Relaxed point defects in Zr3MnNbMoGe3 (Pmn21)

Each is one defect in a periodic cell, named by the atoms that it adds and removes. Nearby atoms may have rearranged, and its site needn't be the most stable one. Unless it was free, the lattice is the bulk crystal's, which may come from another functional.

One Zr vacancy (Ge24Mn8Mo8Nb8Zr23, net moment 0.3 μB), relaxed in r2SCAN:
71
Lattice="7.4713 -7.3914 0 -14.9427 0 0 0 0 -11.6679" pbc="T T T"
Nb 7.471 -7.39 -10.712
Ge -9.309 -5.438 -10.664
Ge -5.634 -5.438 -10.664
Ge -1.865 -5.45 -10.706
Ge 1.865 -5.45 -10.706
Zr -9.343 -2.639 -10.692
Zr -5.6 -2.639 -10.692
Zr -1.864 -2.636 -10.692
Zr 1.864 -2.636 -10.692
Nb -11.212 -0.014 -10.715
Nb -7.471 -0.013 -10.73
Nb -3.731 -0.014 -10.715
Zr -3.721 -4.768 -8.752
Zr 0 -4.76 -8.754
Zr 3.721 -4.768 -8.752
Mn -1.855 -7.379 -8.705
Mn 1.855 -7.379 -8.705
Ge -11.195 -1.92 -8.741
Ge -7.471 -1.887 -8.731
Ge -3.748 -1.92 -8.741
Ge 0 -1.895 -8.743
Mn -13.078 0 -8.705
Mn -1.864 0 -8.705
Ge -9.282 -5.456 -6.885
Ge -5.66 -5.456 -6.885
Ge -1.869 -5.469 -6.82
Ge 1.869 -5.469 -6.82
Zr -9.343 -2.657 -6.813
Zr -5.6 -2.657 -6.813
Zr -1.866 -2.659 -6.817
Zr 1.866 -2.659 -6.817
Mo -11.215 -0.018 -6.802
Mo -7.471 -0.004 -6.782
Mo -3.727 -0.018 -6.802
Mo 0 -0.023 -6.801
Nb -5.6 -7.368 -4.899
Nb -1.874 -7.383 -4.888
Nb 1.874 -7.383 -4.888
Nb 5.6 -7.368 -4.899
Zr -3.749 -4.76 -4.871
Zr 0 -4.75 -4.854
Zr 3.749 -4.76 -4.871
Ge -7.471 -1.953 -4.871
Ge -11.212 -1.945 -4.868
Ge -3.731 -1.945 -4.868
Ge 0 -1.939 -4.86
Zr -7.471 -4.757 -4.846
Ge -9.338 -5.493 -2.905
Ge -5.604 -5.493 -2.905
Ge -1.875 -5.496 -2.909
Ge 1.875 -5.496 -2.909
Zr -9.34 -2.623 -2.919
Zr -5.603 -2.623 -2.919
Zr -1.873 -2.63 -2.918
Zr 1.873 -2.63 -2.918
Mn -11.214 -0.006 -2.874
Mn -7.471 -0.004 -2.875
Mn -3.728 -0.006 -2.874
Mn 0 -0.005 -2.874
Mo -5.598 -7.371 -0.955
Mo -1.873 -7.382 -0.961
Mo 1.873 -7.382 -0.961
Mo 5.598 -7.371 -0.955
Zr -7.471 -4.74 -0.986
Zr -3.742 -4.739 -0.977
Zr 0 -4.732 -0.993
Zr 3.742 -4.739 -0.977
Ge -11.209 -1.924 -0.985
Ge -7.471 -1.933 -0.986
Ge -3.734 -1.924 -0.985
Ge 0 -1.915 -0.99

One Nb vacancy (Ge24Mn8Mo8Nb7Zr24, net moment 1.2 μB), relaxed in r2SCAN:
71
Lattice="7.4713 -7.3914 0 -14.9427 0 0 0 0 -11.6679" pbc="T T T"
Nb -3.672 -7.389 -10.711
Nb 3.672 -7.389 -10.711
Ge -9.317 -5.494 -10.701
Ge -5.625 -5.494 -10.701
Ge -1.842 -5.418 -10.699
Ge 1.842 -5.418 -10.699
Zr -9.333 -2.659 -10.671
Zr -5.61 -2.659 -10.671
Zr -1.867 -2.609 -10.704
Zr 1.867 -2.609 -10.704
Nb -7.471 -0.016 -10.703
Mn -5.741 -7.383 -8.879
Mn 5.741 -7.383 -8.879
Zr -3.751 -4.765 -8.77
Zr 3.751 -4.765 -8.77
Ge 0 -1.914 -8.752
Zr 0 -4.768 -8.729
Zr -7.471 -4.74 -8.738
Ge -11.218 -1.901 -8.748
Ge -7.471 -1.893 -8.715
Ge -3.725 -1.901 -8.748
Mn -9.339 -0.004 -8.671
Mn -5.604 -0.004 -8.671
Ge -9.319 -5.48 -6.825
Ge -5.624 -5.48 -6.825
Ge -1.896 -5.471 -6.817
Ge 1.896 -5.471 -6.817
Zr -9.345 -2.663 -6.809
Zr -5.598 -2.663 -6.809
Zr -1.853 -2.659 -6.828
Zr 1.853 -2.659 -6.828
Mo -11.277 -0.023 -6.824
Mo -7.471 0 -6.769
Mo -3.666 -0.023 -6.824
Mo 0 -0.034 -6.803
Nb -5.619 -7.37 -4.874
Nb -1.931 -7.379 -4.901
Nb 1.931 -7.379 -4.901
Nb 5.619 -7.37 -4.874
Zr 0 -4.757 -4.862
Ge -11.232 -1.944 -4.859
Ge -7.471 -1.921 -4.86
Ge -3.71 -1.944 -4.859
Ge 0 -1.945 -4.852
Zr -3.755 -4.755 -4.842
Zr 3.755 -4.755 -4.842
Zr -7.471 -4.746 -4.837
Ge -9.338 -5.506 -2.87
Ge -5.605 -5.506 -2.87
Ge -1.88 -5.497 -2.909
Ge 1.88 -5.497 -2.909
Zr -9.348 -2.623 -2.916
Zr -5.594 -2.623 -2.916
Zr -1.856 -2.628 -2.897
Zr 1.856 -2.628 -2.897
Mn -7.471 -0.002 -2.925
Mn -3.794 -7.388 -2.798
Mn 3.794 -7.388 -2.798
Mn 0 -0.002 -2.808
Mo -1.823 -7.365 -0.959
Mo 1.823 -7.365 -0.959
Zr -3.73 -4.722 -0.96
Zr 0 -4.7 -1.002
Zr 3.73 -4.722 -0.96
Ge -11.191 -1.901 -0.98
Ge -7.471 -1.94 -0.978
Ge -3.752 -1.901 -0.98
Mo -5.597 -7.383 -0.876
Mo 5.597 -7.383 -0.876
Zr -7.471 -4.774 -0.949
Ge 0 -1.843 -0.937

One Mo vacancy (Ge24Mn8Mo7Nb8Zr24, net moment 0.7 μB), relaxed in r2SCAN:
71
Lattice="7.4713 -7.3914 0 -14.9427 0 0 0 0 -11.6679" pbc="T T T"
Nb -7.471 -0.007 -10.759
Ge -1.892 -5.459 -10.717
Ge 1.892 -5.459 -10.717
Ge -9.32 -5.442 -10.713
Ge -5.622 -5.442 -10.713
Zr -9.342 -2.636 -10.706
Zr -5.601 -2.636 -10.706
Zr -1.854 -2.65 -10.696
Zr 1.854 -2.65 -10.696
Nb -11.269 -0.015 -10.7
Nb -3.674 -0.015 -10.7
Nb 0 -0.02 -10.712
Zr -3.745 -4.76 -8.751
Zr 0 -4.776 -8.781
Zr 3.745 -4.76 -8.751
Zr -7.471 -4.73 -8.776
Ge -7.471 -1.885 -8.766
Ge 0 -1.934 -8.756
Mn -1.862 -7.384 -8.744
Mn 1.862 -7.384 -8.744
Ge -11.222 -1.9 -8.745
Ge -3.721 -1.9 -8.745
Mn -13.219 -0.012 -8.542
Mn -1.724 -0.012 -8.542
Ge -9.348 -5.455 -6.826
Ge -5.595 -5.455 -6.826
Ge -1.845 -5.453 -6.835
Ge 1.845 -5.453 -6.835
Zr -9.34 -2.651 -6.843
Zr -5.602 -2.651 -6.843
Zr -1.866 -2.653 -6.811
Zr 1.866 -2.653 -6.811
Mo -11.164 0 -6.83
Mo -7.471 -0.014 -6.812
Mo -3.778 0 -6.83
Nb -5.589 -7.379 -5.005
Nb 5.589 -7.379 -5.005
Nb -1.847 -7.368 -4.898
Nb 1.847 -7.368 -4.898
Zr -7.471 -4.772 -4.893
Zr -3.719 -4.742 -4.878
Zr 3.719 -4.742 -4.878
Ge -7.471 -1.952 -4.881
Ge -11.2 -1.919 -4.878
Ge -3.743 -1.919 -4.878
Ge 0 -1.9 -4.89
Zr 0 -4.733 -4.848
Ge -9.343 -5.521 -2.957
Ge -5.599 -5.521 -2.957
Mn 0 -0.007 -2.982
Ge -1.875 -5.495 -2.907
Ge 1.875 -5.495 -2.907
Zr -9.35 -2.626 -2.929
Zr -5.592 -2.626 -2.929
Zr -1.862 -2.628 -2.941
Zr 1.862 -2.628 -2.941
Mn -11.236 -0.01 -2.907
Mn -3.707 -0.01 -2.907
Mn 0 -7.387 -2.843
Mo -5.631 -7.368 -0.975
Mo -1.919 -7.378 -0.959
Mo 1.919 -7.378 -0.959
Mo 5.631 -7.368 -0.975
Zr -7.471 -4.741 -1.021
Zr -3.754 -4.736 -1.007
Zr 0 -4.735 -0.986
Zr 3.754 -4.736 -1.007
Ge -11.228 -1.916 -0.998
Ge -7.471 -1.916 -1.006
Ge -3.715 -1.916 -0.998
Ge 0 -1.914 -1.012

One Mn vacancy (Ge24Mn7Mo8Nb8Zr24, net moment 4 μB), relaxed in r2SCAN:
71
Lattice="7.4713 -7.3914 0 -14.9427 0 0 0 0 -11.6679" pbc="T T T"
Nb -11.264 -0.011 -10.765
Nb -3.678 -0.011 -10.765
Ge -1.884 -5.462 -10.7
Ge 1.884 -5.462 -10.7
Ge -9.325 -5.441 -10.716
Ge -5.617 -5.441 -10.716
Zr -1.857 -2.652 -10.691
Zr 1.857 -2.652 -10.691
Zr -9.35 -2.628 -10.699
Zr -5.592 -2.628 -10.699
Nb -7.471 -0.014 -10.717
Nb 0 -0.02 -10.739
Zr -7.471 -4.759 -8.752
Zr -3.755 -4.768 -8.756
Zr 0 -4.774 -8.755
Zr 3.755 -4.768 -8.756
Mn -5.617 -7.385 -8.706
Mn 5.617 -7.385 -8.706
Ge -11.217 -1.888 -8.745
Ge -7.471 -1.894 -8.739
Ge -3.726 -1.888 -8.745
Ge 0 -1.903 -8.738
Mn -9.374 0.001 -8.706
Mn -5.569 0.001 -8.706
Ge -9.33 -5.474 -6.805
Ge -5.613 -5.474 -6.805
Ge -1.885 -5.482 -6.829
Ge 1.885 -5.482 -6.829
Zr -9.347 -2.653 -6.813
Zr -5.595 -2.653 -6.813
Zr -1.867 -2.67 -6.823
Zr 1.867 -2.67 -6.823
Mo -11.262 -0.019 -6.757
Mo -7.471 -0.016 -6.796
Mo -3.68 -0.019 -6.757
Mo 0 -0.023 -6.759
Nb -1.881 -7.377 -4.886
Nb 1.881 -7.377 -4.886
Zr 0 -4.774 -4.872
Zr -7.471 -4.721 -4.859
Ge 0 -1.976 -4.881
Ge -11.227 -1.932 -4.86
Ge -7.471 -1.93 -4.865
Ge -3.716 -1.932 -4.86
Nb -5.67 -7.377 -4.824
Nb 5.67 -7.377 -4.824
Zr -3.735 -4.742 -4.85
Zr 3.735 -4.742 -4.85
Mn -3.766 -7.378 -2.863
Mn 3.766 -7.378 -2.863
Ge -9.327 -5.478 -2.909
Ge -5.616 -5.478 -2.909
Ge -1.871 -5.497 -2.906
Ge 1.871 -5.497 -2.906
Zr -9.352 -2.618 -2.92
Zr -5.59 -2.618 -2.92
Zr -1.857 -2.645 -2.923
Zr 1.857 -2.645 -2.923
Mn -7.471 -0.008 -2.875
Mo -5.677 -7.366 -1.017
Mo -1.873 -7.376 -0.965
Mo 1.873 -7.376 -0.965
Mo 5.677 -7.366 -1.017
Zr -7.471 -4.719 -0.995
Zr -3.736 -4.719 -0.994
Zr 0 -4.739 -0.975
Zr 3.736 -4.719 -0.994
Ge -11.229 -1.91 -1
Ge -7.471 -1.919 -0.991
Ge -3.713 -1.91 -1
Ge 0 -1.917 -1.001

One Ge vacancy (Ge23Mn8Mo8Nb8Zr24, net moment 0.2 μB), relaxed in r2SCAN:
71
Lattice="7.4713 -7.3914 0 -14.9427 0 0 0 0 -11.6679" pbc="T T T"
Ge -9.339 -5.454 -10.71
Ge -5.603 -5.454 -10.71
Ge -1.864 -5.454 -10.69
Ge 1.864 -5.454 -10.69
Zr -9.343 -2.644 -10.71
Zr -5.6 -2.644 -10.71
Zr -1.871 -2.637 -10.687
Zr 1.871 -2.637 -10.687
Nb -7.471 -0.066 -10.67
Nb -11.191 -0.011 -10.718
Nb -3.752 -0.011 -10.718
Nb 0 -0.012 -10.717
Zr -7.471 -4.762 -8.762
Zr -3.757 -4.74 -8.757
Zr 3.757 -4.74 -8.757
Mn -5.592 -7.385 -8.709
Mn -1.843 -7.357 -8.691
Mn 1.843 -7.357 -8.691
Mn 5.592 -7.385 -8.709
Zr 0 -4.761 -8.749
Ge -11.162 -1.896 -8.741
Ge -3.781 -1.896 -8.741
Ge 0 -1.898 -8.739
Ge -9.334 -5.46 -6.822
Ge -5.609 -5.46 -6.822
Ge -1.877 -5.453 -6.827
Ge 1.877 -5.453 -6.827
Zr -9.311 -2.639 -6.822
Zr -5.632 -2.639 -6.822
Zr -1.874 -2.648 -6.822
Zr 1.874 -2.648 -6.822
Mo -11.2 -0.005 -6.8
Mo -7.471 -0.035 -6.804
Mo -3.743 -0.005 -6.8
Mo 0 -0.006 -6.802
Nb -5.596 -7.373 -4.897
Nb -1.859 -7.367 -4.896
Nb 1.859 -7.367 -4.896
Nb 5.596 -7.373 -4.897
Zr 0 -4.75 -4.866
Zr -7.471 -4.739 -4.861
Zr -3.737 -4.743 -4.857
Zr 3.737 -4.743 -4.857
Ge -11.195 -1.938 -4.875
Ge -7.471 -1.938 -4.864
Ge -3.748 -1.938 -4.875
Ge 0 -1.935 -4.867
Mn -3.719 -7.385 -2.864
Mn 3.719 -7.385 -2.864
Ge -9.344 -5.502 -2.905
Ge -5.599 -5.502 -2.905
Ge -1.862 -5.493 -2.905
Ge 1.862 -5.493 -2.905
Zr -9.336 -2.627 -2.919
Zr -5.607 -2.627 -2.919
Zr -1.875 -2.626 -2.922
Zr 1.875 -2.626 -2.922
Mn -7.471 -0.007 -2.884
Mn 0 -0.012 -2.876
Mo -5.603 -7.377 -0.953
Mo 5.603 -7.377 -0.953
Zr -7.471 -4.731 -0.986
Zr -3.731 -4.728 -0.982
Zr 0 -4.745 -0.977
Zr 3.731 -4.728 -0.982
Ge -11.2 -1.915 -0.989
Ge -7.471 -1.928 -0.983
Ge -3.742 -1.915 -0.989
Ge 0 -1.925 -0.991
Mo -1.837 -7.372 -0.944
Mo 1.837 -7.372 -0.944
